Relaxed structures from a DFT study of the aqueous cleavage of the Si-O bond of Si(CH3)3-OSi(OH)3 (a cluster model of a silylated oxide or low-k film) by water (helped by ethylenediamine); 3 further explicit waters

They can include metastable forms and fragments. Learned potentials proposed many of the starting structures.

The reactants' complex (5 C, 28 H, 2 N, 8 O and 2 Si atoms, singlet), relaxed in B3LYP-D4 in a continuum of water:
45
pbc="F F F"
C 2.502 1.313 1.802
Si 2.989 0.03 0.534
C 3.059 0.785 -1.174
C 4.627 -0.742 0.985
O 1.865 -1.194 0.535
Si 0.294 -1.506 0.158
O -0.112 -2.87 1.004
O 0.191 -1.944 -1.423
O -0.649 -0.254 0.499
O -3.091 2.677 -0.95
N -1.266 -0.158 -2.842
C -2.719 -0.368 -2.928
C -3.316 -1.003 -1.68
N -3.136 -0.165 -0.461
O -0.784 0.316 3.056
O -0.107 -2.256 3.709
O -0.455 2.115 -0.61
H 3.264 2.108 1.865
H 1.54 1.783 1.542
H 2.4 0.858 2.801
H 3.812 1.589 -1.218
H 3.325 0.026 -1.928
H 2.084 1.217 -1.452
H 4.913 -1.518 0.256
H 4.582 -1.209 1.983
H 5.425 0.02 1.002
H -0.088 -2.758 1.984
H -0.36 -1.316 -1.999
H -3.34 0.84 -0.639
H -3.42 3.235 -0.23
H -2.116 2.59 -0.786
H -0.883 -0.031 -3.78
H -1.054 0.706 -2.337
H -3.258 0.57 -3.153
H -2.92 -1.06 -3.759
H -2.861 -1.982 -1.475
H -4.394 -1.149 -1.835
H -2.131 -0.22 -0.074
H -3.76 -0.481 0.288
H -0.056 0.929 3.236
H -0.732 0.14 2.063
H -0.319 -1.296 3.581
H 0.789 -2.269 4.079
H -0.452 1.218 -0.152
H 0.118 2.684 -0.076

The products' complex (5 C, 28 H, 2 N, 8 O and 2 Si atoms, singlet), relaxed in B3LYP-D4 in a continuum of water:
45
pbc="F F F"
C -1.149 2.706 -0.019
Si 0.7 2.919 0.164
C 1.319 4.298 -0.93
C 1.115 3.239 1.959
O 0.853 -0.706 0.736
Si 1.682 -2.044 0.461
O 0.66 -3.28 0.064
O 2.775 -1.871 -0.764
O 2.541 -2.607 1.763
O 1.977 0.079 -2.552
N -1.265 -0.711 -0.991
C -2.585 -0.944 -0.343
C -2.802 -2.392 0.069
N -1.803 -2.875 1.034
O -0.791 -0.366 2.79
O -0.286 -2.977 -2.519
O 1.491 1.54 -0.344
H -1.515 1.873 0.604
H -1.678 3.62 0.298
H -1.428 2.5 -1.067
H 0.841 5.255 -0.661
H 2.41 4.423 -0.832
H 1.093 4.093 -1.99
H 0.611 4.15 2.322
H 0.786 2.397 2.591
H 2.201 3.369 2.101
H -0.286 -3.156 0.445
H 2.534 -1.213 -1.462
H 3.233 -2.025 2.112
H 2.7 0.445 -3.083
H 1.802 0.753 -1.846
H -0.467 -0.694 -0.287
H -1.038 -1.444 -1.694
H -2.646 -0.27 0.522
H -3.368 -0.657 -1.058
H -2.768 -3.039 -0.822
H -3.829 -2.449 0.471
H -1.738 -2.237 1.834
H -2.1 -3.779 1.407
H -0.25 -0.336 3.592
H -0.138 -0.505 2.044
H 0.441 -2.732 -3.112
H 0.152 -3.215 -1.667
H 1.264 0.671 0.131
H -1.254 0.193 -1.473

An intermediate (5 C, 28 H, 2 N, 8 O and 2 Si atoms, singlet), relaxed in B3LYP-D4 in a continuum of water:
45
pbc="F F F"
C 2.406 -0.024 -1.905
Si 1.021 0.744 -0.874
C -0.687 0.808 -1.693
C 1.407 1.308 0.895
O 0.527 -0.973 -0.113
Si 1.224 -2.296 0.442
O 1.216 -3.401 -0.8
O 0.47 -2.905 1.761
O 2.777 -2.105 0.984
O 3.949 3.199 -1.017
N -2.198 -3.292 1.413
C -2.738 -2.468 0.32
C -2.962 -1.024 0.741
N -1.736 -0.384 1.29
O -0.382 4.004 -0.137
O -2.112 2.432 1.317
O 1.398 2.508 -1.456
H 2.635 0.575 -2.801
H 3.333 -0.079 -1.308
H 2.162 -1.047 -2.23
H -1.1 -0.194 -1.881
H -0.643 1.35 -2.652
H -1.405 1.352 -1.058
H 2.148 0.623 1.337
H 1.803 2.332 0.96
H 0.513 1.252 1.534
H 1.605 -4.268 -0.614
H -0.532 -3.044 1.691
H 3.421 -1.753 0.353
H 2.998 2.934 -1.176
H 4.414 2.359 -0.892
H -2.191 -4.274 1.126
H -2.81 -3.245 2.232
H -2.028 -2.503 -0.521
H -3.704 -2.847 -0.056
H -3.747 -0.95 1.507
H -3.278 -0.437 -0.132
H -0.876 -0.601 0.71
H -1.848 0.655 1.332
H 0.288 3.476 -0.667
H -0.884 4.508 -0.795
H -2.094 2.811 2.208
H -1.473 2.979 0.792
H -1.539 -0.709 2.242
H 1.256 2.614 -2.408
